Cs2Ta2TeSSe4 (P1)

Cs2Ta2TeSSe4 was built from CsVSSe2 (P-1; itself a constructed crystal) by replacing 50% of the S by Te in an ordered pattern, then replacing V by Ta.

Method
PBEsol: plane-wave DFT (our DFT code), gave the structure
HSE06: hybrid DFT (our DFT code), relaxed for itself
PET-MAD-S 1.6: machine-learned potential, relaxed for itself

Computing times, on virtual CPUs of a shared AMD EPYC server
Method | k-points | One run
PBEsol (our DFT code) | 6×6×5 | 4.5 min on 1 CPU
r2SCAN-L (VASP) | 6×6×5 | not given
r2SCAN (our DFT code) | 6×6×5 | 2 min on 2 CPUs
r2SCAN0 (our DFT code) | 3×3×2 | 1.7 min on 2 CPUs
HSE06 (our DFT code) | 6×6×5 | 2 min on 12 CPUs
PET-MAD-S 1.6 | n/a | 1.2 s on 1 CPU
One run is the wall time to compute the 10-atom cell from scratch, at fixed geometry with those k-points, plus any analysis of its bands, orbitals and charges, which differs between methods. Semilocal runs correct the energies, forces and stresses of r2SCAN0 (our DFT code) for a coarse k-mesh, and a single run's time leaves them out.

An atom moved by 2.3 Å as the cell relaxed, so its bonds may not be those that it was built with. The cell's proportions changed by 46% as it relaxed. Spin-orbit coupling is left out of the properties listed below, though the crystal holds Te. The formation energy's elemental references include the S8 molecule.

Structure
The crystal is triclinic (P1). Its primitive cell in fractional coordinates:
a, b, c = 6.056, 7.6, 7.45 Å; α, β, γ = 119.81°, 90.38°, 89.62°
Te 0.8693 0.1714 0.8461
S 0.9086 0.7051 0.3513
Ta 0.1614 0.0034 0.5326
Ta 0.6596 0.9748 0.4407
Se 0.4205 0.8427 0.6622
Se 0.9122 0.1563 0.3341
Se 0.3769 0.8341 0.1684
Se 0.4086 0.3044 0.6556
Cs 0.3822 0.3531 0.1917
Cs 0.9005 0.6548 0.8172

Properties
Property | PBEsol | HSE06 | PET-MAD-S 1.6
Band gap (eV) | 0.00 | 0.56 | n/a
Formation energy (eV/atom) | −0.956 | −1.082 | −1.145
Volume per atom (Å³) | 29.75 | 32.94 | 31.57
Bulk modulus (GPa) | n/a | n/a | 15
Harmonic-mean electron mass (m_e) | n/a | 1.192 | n/a
Harmonic-mean hole mass (m_e) | n/a | 0.85 | n/a

It has no band gap in PBEsol.

Stability
At 0 K, PBEsol finds no imaginary vibration at the zone centre.